Relaxed structures: I41/amd Sn(101) on P63/mmc Ti3Al(10-10)

4 cells of Sn(101) on 3 of Ti3Al(10-10), with [010] along [1-210]; the film is strained by +4.3% and −1.6% in the plane and −0.7% along its normal. The learned potential PET-MAD placed the film on the substrate, for up to three pairs of terminations. DFT then relaxed up to 6 Å on each side of the interface, with the rest of the substrate held and the rest of the film rigid, and the same atoms of each slab alone.

The interface (Al18Sn40Ti54), relaxed in r2SCAN+rVV10:
112
Lattice="0 5.7405 0 -13.8713 0 0 0 0 40.32" pbc="T T F"
Ti -10.407 1.369 6.887
Ti -5.784 1.369 6.887
Ti -1.16 1.369 6.887
Ti -10.407 4.375 6.884
Ti -5.783 4.375 6.884
Ti -1.16 4.375 6.884
Al -12.718 2.872 7.545
Al -8.095 2.872 7.545
Al -3.471 2.872 7.545
Ti -12.717 0.001 7.67
Ti -8.093 0.001 7.67
Ti -3.469 0.001 7.67
Ti -10.405 2.871 9.186
Ti -5.781 2.871 9.186
Ti -1.157 2.871 9.186
Al -10.407 0.002 9.279
Al -5.783 0.002 9.279
Al -1.159 0.002 9.279
Ti -12.717 1.414 10.043
Ti -8.093 1.414 10.043
Ti -3.469 1.414 10.043
Ti -12.718 4.33 10.043
Ti -8.094 4.33 10.043
Ti -3.47 4.33 10.043
Ti -10.403 1.405 11.741
Ti -5.78 1.405 11.741
Ti -1.156 1.405 11.741
Ti -10.403 4.335 11.741
Ti -5.78 4.335 11.741
Ti -1.156 4.335 11.741
Al -12.715 0 12.552
Al -8.092 0 12.552
Al -3.468 0 12.552
Ti -12.715 2.87 12.587
Ti -8.092 2.87 12.587
Ti -3.468 2.87 12.587
Ti -10.403 0 14.175
Ti -5.78 0 14.175
Ti -1.156 0 14.175
Al -10.403 2.87 14.209
Al -5.78 2.87 14.209
Al -1.156 2.87 14.209
Ti -12.715 1.465 15.021
Ti -8.092 1.465 15.021
Ti -3.468 1.465 15.021
Ti -12.715 4.276 15.021
Ti -8.092 4.276 15.021
Ti -3.468 4.276 15.021
Ti -5.786 1.462 16.668
Ti -1.153 1.467 16.667
Ti -5.785 4.277 16.668
Ti -1.153 4.272 16.667
Ti -10.406 1.464 16.771
Ti -10.407 4.276 16.771
Al -8.117 2.87 17.54
Al -3.465 2.87 17.494
Ti -12.708 0 17.649
Ti -8.09 0 17.644
Ti -3.497 0 17.593
Al -12.694 2.87 17.564
Ti -5.744 2.87 18.94
Al -1.205 0 19.026
Ti -1.191 2.87 18.976
Al -5.739 0 19.165
Ti -10.408 2.87 19.249
Al -10.418 0 19.372
Ti -7.971 1.484 19.988
Ti -7.971 4.255 19.988
Ti -12.874 1.417 20.057
Ti -3.464 1.442 20.056
Ti -12.874 4.322 20.057
Ti -3.464 4.297 20.055
Sn -5.517 2.869 21.66
Sn -1.285 2.869 21.775
Sn -1.439 5.74 21.787
Sn -11.551 2.869 22.088
Sn -4.784 5.739 22.313
Sn -7.882 5.74 22.449
Sn -8.704 2.87 22.459
Sn -12.236 5.74 22.577
Sn -13.63 2.87 24.444
Sn -10.053 0.001 24.589
Sn -6.443 2.871 24.558
Sn -2.999 0.001 24.652
Sn -0.009 0 25.224
Sn -6.998 0.001 25.345
Sn -10.514 2.871 25.26
Sn -3.575 2.871 25.404
Sn -11.579 0 27.248
Sn -4.644 0 27.248
Sn -8.112 2.871 27.248
Sn -1.176 2.871 27.248
Sn -8.622 0.001 28.107
Sn -1.686 0.001 28.107
Sn -12.089 2.871 28.107
Sn -5.154 2.871 28.107
Sn -9.728 2.869 30.057
Sn -2.793 2.869 30.057
Sn -13.196 5.739 30.057
Sn -6.261 5.739 30.057
Sn -10.231 0.001 30.877
Sn -3.295 0.001 30.877
Sn -13.699 2.871 30.877
Sn -6.763 2.871 30.877
Sn -11.235 2.864 32.755
Sn -4.299 2.864 32.755
Sn -7.767 5.734 32.755
Sn -0.832 5.734 32.755
Sn -8.371 2.866 33.474
Sn -1.435 2.866 33.474
Sn -11.838 5.736 33.474
Sn -4.903 5.736 33.474

The strained slab of I41/amd Sn(101) alone (Sn40), relaxed in r2SCAN+rVV10:
40
Lattice="0 5.7405 0 -13.8713 0 0 0 0 25.6" pbc="T T F"
Sn -8.225 0 7.258
Sn -1.289 0.001 7.258
Sn -11.695 2.871 7.256
Sn -4.761 2.871 7.255
Sn -12.273 0 7.679
Sn -5.338 0 7.682
Sn -8.808 2.87 7.68
Sn -1.872 2.87 7.676
Sn -13.529 2.87 9.696
Sn -6.592 2.87 9.698
Sn -10.057 5.74 9.698
Sn -3.12 5.74 9.7
Sn -10.484 2.869 10.317
Sn -3.549 2.869 10.312
Sn -7.014 5.74 10.318
Sn -0.078 5.74 10.319
Sn -8.164 2.867 12.373
Sn -1.229 2.867 12.373
Sn -11.632 5.738 12.373
Sn -4.697 5.738 12.373
Sn -12.142 2.867 13.232
Sn -5.206 2.867 13.232
Sn -8.674 5.738 13.232
Sn -1.738 5.738 13.232
Sn -9.781 2.866 15.182
Sn -2.845 2.866 15.182
Sn -13.249 5.736 15.182
Sn -6.313 5.736 15.182
Sn -13.752 2.868 16.002
Sn -6.816 2.868 16.002
Sn -10.284 5.738 16.002
Sn -3.348 5.738 16.002
Sn -11.288 2.861 17.881
Sn -4.352 2.861 17.881
Sn -7.82 5.731 17.881
Sn -0.884 5.731 17.881
Sn -8.423 2.863 18.599
Sn -1.488 2.863 18.599
Sn -11.891 5.733 18.599
Sn -4.955 5.733 18.599

The interface (Al18Sn40Ti54), relaxed in r2SCAN+rVV10:
112
Lattice="0 5.7405 0 -13.8713 0 0 0 0 40.32" pbc="T T F"
Ti -10.404 0.005 6.839
Ti -5.781 0.005 6.839
Ti -1.157 0.005 6.839
Al -10.405 2.874 6.878
Al -5.782 2.874 6.878
Al -1.158 2.874 6.878
Ti -12.717 1.465 7.692
Ti -8.093 1.465 7.692
Ti -3.47 1.465 7.692
Ti -12.71 4.28 7.692
Ti -8.086 4.28 7.692
Ti -3.463 4.28 7.692
Ti -10.406 1.438 9.328
Ti -5.782 1.438 9.328
Ti -1.159 1.438 9.328
Ti -10.403 4.302 9.33
Ti -5.779 4.302 9.33
Ti -1.155 4.302 9.33
Ti -12.715 0.003 10.187
Ti -8.092 0.003 10.187
Ti -3.468 0.003 10.187
Al -12.72 2.872 10.161
Al -8.096 2.872 10.161
Al -3.472 2.872 10.161
Al -10.403 0 11.806
Al -5.78 0 11.806
Al -1.156 0 11.806
Ti -10.403 2.87 11.772
Ti -5.78 2.87 11.772
Ti -1.156 2.87 11.772
Ti -12.715 1.405 12.617
Ti -8.092 1.405 12.617
Ti -3.468 1.405 12.617
Ti -12.715 4.335 12.617
Ti -8.092 4.335 12.617
Ti -3.468 4.335 12.617
Ti -10.403 1.405 14.309
Ti -5.78 1.405 14.309
Ti -1.156 1.405 14.309
Ti -10.403 4.335 14.309
Ti -5.78 4.335 14.309
Ti -1.156 4.335 14.309
Al -12.715 0 15.12
Al -8.092 0 15.12
Al -3.468 0 15.12
Ti -12.715 2.87 15.155
Ti -8.092 2.87 15.155
Ti -3.468 2.87 15.155
Ti -10.399 0.013 16.743
Ti -5.789 0.001 16.733
Ti -1.146 0.015 16.706
Al -10.432 2.88 16.78
Al -5.753 2.874 16.803
Al -1.152 2.892 16.809
Ti -12.729 1.425 17.616
Ti -3.462 1.395 17.581
Ti -8.073 1.46 17.555
Ti -8.109 4.233 17.576
Ti -12.699 4.325 17.646
Ti -3.466 4.335 17.573
Ti -10.413 1.43 19.152
Ti -5.754 1.482 19.323
Ti -1.163 1.498 19.281
Ti -5.768 4.378 19.29
Ti -1.159 4.443 19.274
Ti -10.404 4.286 19.404
Al -3.449 2.899 19.829
Ti -8.136 5.684 19.944
Al -8.032 2.813 19.963
Al -12.798 2.882 19.981
Ti -12.624 0.013 20.34
Ti -3.553 5.713 20.353
Sn -1.175 0.217 21.81
Sn -9.968 0.962 21.845
Sn -1.56 3.107 21.815
Sn -6.1 0.248 21.885
Sn -5.206 3.113 21.884
Sn -8.777 3.979 22.336
Sn -11.698 3.697 22.354
Sn -12.583 0.758 23.34
Sn -3.499 0.284 23.768
Sn -0.367 3.329 24.577
Sn -7.061 3.292 24.684
Sn -6.861 0.424 24.769
Sn -3.875 3.163 24.763
Sn -9.926 0.646 24.953
Sn -0.9 0.437 25.429
Sn -11.142 3.53 25.396
Sn -12.274 0.433 27.271
Sn -5.339 0.433 27.271
Sn -8.807 3.303 27.271
Sn -1.871 3.303 27.271
Sn -9.316 0.433 28.13
Sn -2.381 0.433 28.13
Sn -12.784 3.303 28.13
Sn -5.849 3.303 28.13
Sn -6.956 0.431 30.08
Sn -0.02 0.431 30.08
Sn -10.423 3.302 30.08
Sn -3.488 3.302 30.08
Sn -10.926 0.433 30.9
Sn -3.99 0.433 30.9
Sn -7.458 3.304 30.9
Sn -0.522 3.304 30.9
Sn -8.462 0.426 32.779
Sn -1.526 0.426 32.779
Sn -11.93 3.296 32.779
Sn -4.994 3.296 32.779
Sn -12.533 0.428 33.497
Sn -5.598 0.428 33.497
Sn -9.066 3.298 33.497
Sn -2.13 3.298 33.497
